Relaxed structures: Pnma MoO3(100) on F-43m LiAlGe(100)

5 cells of MoO3(100) on 4 of LiAlGe(100), with [012] along [011]; the film is strained by +2.1% and −3.5% in the plane and +0.2% along its normal. The learned potential PET-MAD placed the film on the substrate, for up to three pairs of terminations. DFT then relaxed up to 6 Å on each side of the interface, with the rest of the substrate held and the rest of the film rigid, and the same atoms of each slab alone.

The interface (32 Al, 32 Ge, 32 Li, 30 Mo and 90 O atoms), relaxed in r2SCAN+rVV10:
216
Lattice="8.4164 0 0 0 8.4164 0 0 0 60.48" pbc="T T F"
Li 8.411 0.02 7.392
Li 8.381 4.221 7.388
Ge 1.83 0.006 9.204
Ge 6.584 0.01 9.214
Ge 1.819 4.219 9.195
Ge 6.577 4.224 9.224
Al 8.41 2.119 9.324
Al 8.412 6.325 9.325
Al 4.207 0.006 10.642
Al 4.212 4.215 10.643
Li 2.172 2.12 10.858
Li 6.251 2.111 10.882
Li 2.174 6.316 10.861
Li 6.25 6.331 10.882
Al 0.008 0.006 11.051
Al 0.002 4.212 11.053
Ge 4.205 2.108 12.298
Ge 4.206 6.317 12.299
Ge 0.001 2.107 12.455
Ge 0.002 6.315 12.452
Li 0 0 13.858
Li 4.208 0 13.858
Al 2.104 2.104 13.858
Al 6.312 2.104 13.858
Li 0 4.208 13.858
Li 4.208 4.208 13.858
Al 2.104 6.312 13.858
Al 6.312 6.312 13.858
Ge 2.104 0 15.346
Ge 6.312 0 15.346
Ge 2.104 4.208 15.346
Ge 6.312 4.208 15.346
Al 0 0 16.834
Al 4.208 0 16.834
Li 2.104 2.104 16.834
Li 6.312 2.104 16.834
Al 0 4.208 16.834
Al 4.208 4.208 16.834
Li 2.104 6.312 16.834
Li 6.312 6.312 16.834
Ge 0 2.104 18.322
Ge 4.208 2.104 18.322
Ge 0 6.312 18.322
Ge 4.208 6.312 18.322
Li 0 0 19.81
Li 4.208 0 19.81
Al 2.104 2.104 19.81
Al 6.312 2.104 19.81
Li 0 4.208 19.81
Li 4.208 4.208 19.81
Al 2.104 6.312 19.81
Al 6.312 6.312 19.81
Ge 2.104 0 21.297
Ge 6.312 0 21.297
Ge 2.104 4.208 21.297
Ge 6.312 4.208 21.297
Al 0 0 22.785
Al 4.208 0 22.785
Li 2.104 2.104 22.785
Li 6.312 2.104 22.785
Al 0 4.208 22.785
Al 4.208 4.208 22.785
Li 2.104 6.312 22.785
Li 6.312 6.312 22.785
Ge 0 2.104 24.273
Ge 4.208 2.104 24.273
Ge 0 6.312 24.273
Ge 4.208 6.312 24.273
Li 0 0 25.761
Li 4.208 0 25.761
Al 2.104 2.104 25.761
Al 6.312 2.104 25.761
Li 0 4.208 25.761
Li 4.208 4.208 25.761
Al 2.104 6.312 25.761
Al 6.312 6.312 25.761
Ge 6.303 4.246 27.17
Ge 6.31 8.371 27.184
Ge 2.101 0.051 27.329
Ge 2.119 4.155 27.317
Li 6.25 2.099 28.316
Li 6.284 6.299 28.657
Al 8.316 0.059 28.846
Al 8.335 4.27 28.769
Li 2.127 6.304 28.823
Al 4.295 8.342 28.847
Al 4.315 4.143 28.867
Li 2.119 2.102 29.12
Ge 7.841 2.236 30.207
Ge 8.412 6.357 30.196
Ge 4.792 1.977 30.295
Ge 4.205 6.22 30.294
Al 6.344 6.382 31.467
Li 2.028 6.692 32.06
Al 6.404 2.247 32.241
Li 3.552 4.174 32.833
O 1.695 5.078 33.092
O 3.068 7.916 33.141
O 5.293 3.22 33.234
O 6.419 6.514 33.185
O 7.606 1.412 33.266
O 3.239 3.972 34.796
Mo 1.467 4.859 34.818
Mo 3.14 8.137 34.836
O 1.423 0.61 34.866
O 8.207 5.648 34.929
Mo 8.202 1.443 34.99
Mo 6.5 6.512 35.007
Mo 4.889 3.093 35.101
O 4.84 7.353 35.078
O 3.985 1.444 35.22
O 0.661 3.138 35.152
O 6.517 2.304 35.334
O 5.697 4.85 35.429
O 2.306 6.49 35.378
O 7.373 8.145 35.4
O 8.262 1.447 37.098
O 4.77 3.155 37.133
O 1.49 4.797 37.114
O 6.543 6.504 37.171
O 3.134 8.188 37.167
O 5.679 0.632 37.478
O 2.312 2.287 37.461
O 7.372 3.957 37.48
O 4.015 5.673 37.494
O 0.627 7.333 37.496
Mo 3.983 1.396 37.765
Mo 0.656 3.157 37.759
Mo 5.688 4.83 37.762
Mo 2.321 6.487 37.756
Mo 7.392 8.186 37.76
O 4.001 1.444 39.422
O 0.635 3.128 39.422
O 5.684 4.811 39.422
O 2.318 6.494 39.422
O 7.368 8.178 39.422
O 1.479 0.605 40.006
O 6.529 2.288 40.006
O 3.162 3.971 40.006
O 8.212 5.655 40.006
O 4.846 7.338 40.006
Mo 1.561 0.568 41.675
Mo 6.611 2.252 41.675
Mo 3.244 3.935 41.675
Mo 8.294 5.618 41.675
Mo 4.928 7.301 41.675
O 8.207 1.552 41.962
O 4.841 3.236 41.962
O 1.474 4.919 41.962
O 6.524 6.602 41.962
O 3.158 8.286 41.962
O 5.612 0.703 42.17
O 2.246 2.386 42.17
O 7.295 4.069 42.17
O 3.929 5.753 42.17
O 0.562 7.436 42.17
O 1.387 0.7 44.067
O 6.437 2.384 44.067
O 3.07 4.067 44.067
O 8.12 5.75 44.067
O 4.754 7.433 44.067
O 3.845 1.543 44.278
O 0.478 3.227 44.278
O 5.528 4.91 44.278
O 2.162 6.593 44.278
O 7.211 8.276 44.278
Mo 5.433 0.825 44.564
Mo 2.066 2.509 44.564
Mo 7.116 4.192 44.564
Mo 3.749 5.875 44.564
Mo 0.383 7.558 44.564
O 5.511 0.783 46.233
O 2.144 2.466 46.233
O 7.194 4.149 46.233
O 3.828 5.833 46.233
O 0.461 7.516 46.233
O 8.037 1.627 46.827
O 4.67 3.31 46.827
O 1.304 4.993 46.827
O 6.354 6.677 46.827
O 2.987 8.36 46.827
Mo 7.967 1.663 48.495
Mo 4.601 3.346 48.495
Mo 1.234 5.03 48.495
Mo 6.284 6.713 48.495
Mo 2.917 8.396 48.495
O 1.352 0.758 48.793
O 6.402 2.441 48.793
O 3.035 4.124 48.793
O 8.085 5.808 48.793
O 4.718 7.491 48.793
O 3.925 1.576 48.978
O 0.558 3.259 48.978
O 5.608 4.942 48.978
O 2.241 6.626 48.978
O 7.291 8.309 48.978
O 8.115 1.586 50.911
O 4.749 3.269 50.911
O 1.382 4.952 50.911
O 6.432 6.635 50.911
O 3.066 8.319 50.911
O 5.651 0.728 51.116
O 2.284 2.412 51.116
O 7.334 4.095 51.116
O 3.967 5.778 51.116
O 0.601 7.461 51.116
Mo 4.063 1.473 51.409
Mo 0.696 3.157 51.409
Mo 5.746 4.84 51.409
Mo 2.38 6.523 51.409
Mo 7.429 8.206 51.409
O 3.984 1.51 53.07
O 0.618 3.193 53.07
O 5.668 4.876 53.07
O 2.301 6.559 53.07
O 7.351 8.243 53.07

The strained slab of Pnma MoO3(100) alone (30 Mo and 90 O atoms), relaxed in r2SCAN+rVV10:
120
Lattice="8.4164 0 0 0 8.4164 0 0 0 33.6" pbc="T T F"
O 8.398 1.35 6.912
O 5.034 3.032 6.912
O 1.666 4.716 6.912
O 6.715 6.4 6.912
O 3.351 8.082 6.912
Mo 0.056 1.315 8.573
Mo 5.107 2.998 8.573
Mo 1.74 4.681 8.573
Mo 6.79 6.364 8.573
Mo 3.424 8.047 8.573
O 1.665 0.61 8.868
O 6.715 2.294 8.872
O 3.348 3.977 8.869
O 8.398 5.66 8.87
O 5.032 7.344 8.871
O 4.12 1.452 9.069
O 0.753 3.135 9.069
O 5.803 4.818 9.07
O 2.436 6.502 9.069
O 7.486 8.185 9.07
O 8.339 1.447 10.997
O 4.973 3.13 10.998
O 1.606 4.813 10.997
O 6.656 6.496 10.997
O 3.289 8.18 10.997
O 5.776 0.66 11.193
O 2.409 2.342 11.193
O 7.459 4.025 11.193
O 4.093 5.71 11.193
O 0.726 7.392 11.193
Mo 3.931 1.477 11.49
Mo 0.564 3.16 11.49
Mo 5.614 4.843 11.49
Mo 2.248 6.527 11.49
Mo 7.297 8.21 11.49
O 4.009 1.442 13.156
O 0.642 3.125 13.156
O 5.692 4.808 13.156
O 2.325 6.492 13.156
O 7.375 8.175 13.156
O 1.486 0.602 13.74
O 6.536 2.285 13.74
O 3.17 3.969 13.74
O 8.22 5.652 13.74
O 4.853 7.335 13.74
Mo 1.569 0.566 15.409
Mo 6.618 2.249 15.409
Mo 3.252 3.932 15.409
Mo 8.302 5.615 15.409
Mo 4.935 7.299 15.409
O 8.215 1.55 15.696
O 4.848 3.233 15.696
O 1.482 4.916 15.696
O 6.532 6.6 15.696
O 3.165 8.283 15.696
O 5.619 0.7 15.904
O 2.253 2.383 15.904
O 7.303 4.066 15.904
O 3.936 5.75 15.904
O 0.57 7.433 15.904
O 1.394 0.698 17.802
O 6.444 2.381 17.802
O 3.078 4.064 17.802
O 8.127 5.747 17.802
O 4.761 7.431 17.802
O 3.852 1.541 18.012
O 0.486 3.224 18.012
O 5.535 4.907 18.012
O 2.169 6.59 18.012
O 7.219 8.274 18.012
Mo 5.44 0.823 18.298
Mo 2.073 2.506 18.298
Mo 7.123 4.189 18.298
Mo 3.757 5.873 18.298
Mo 0.39 7.556 18.298
O 5.519 0.78 19.967
O 2.152 2.464 19.967
O 7.202 4.147 19.967
O 3.835 5.83 19.967
O 0.469 7.513 19.967
O 8.044 1.624 20.561
O 4.678 3.307 20.561
O 1.311 4.991 20.561
O 6.361 6.674 20.561
O 2.994 8.357 20.561
Mo 7.974 1.661 22.229
Mo 4.608 3.344 22.229
Mo 1.241 5.027 22.229
Mo 6.291 6.71 22.229
Mo 2.925 8.394 22.229
O 1.359 0.755 22.527
O 6.409 2.438 22.527
O 3.042 4.122 22.527
O 8.092 5.805 22.527
O 4.726 7.488 22.527
O 3.932 1.573 22.712
O 0.565 3.256 22.712
O 5.615 4.94 22.712
O 2.249 6.623 22.712
O 7.298 8.306 22.712
O 8.123 1.583 24.645
O 4.756 3.266 24.645
O 1.39 4.949 24.645
O 6.439 6.633 24.645
O 3.073 8.316 24.645
O 5.658 0.726 24.85
O 2.292 2.409 24.85
O 7.341 4.092 24.85
O 3.975 5.775 24.85
O 0.608 7.459 24.85
Mo 4.07 1.471 25.143
Mo 0.704 3.154 25.143
Mo 5.754 4.837 25.143
Mo 2.387 6.52 25.143
Mo 7.437 8.204 25.143
O 3.992 1.507 26.804
O 0.625 3.19 26.804
O 5.675 4.873 26.804
O 2.308 6.557 26.804
O 7.358 8.24 26.804
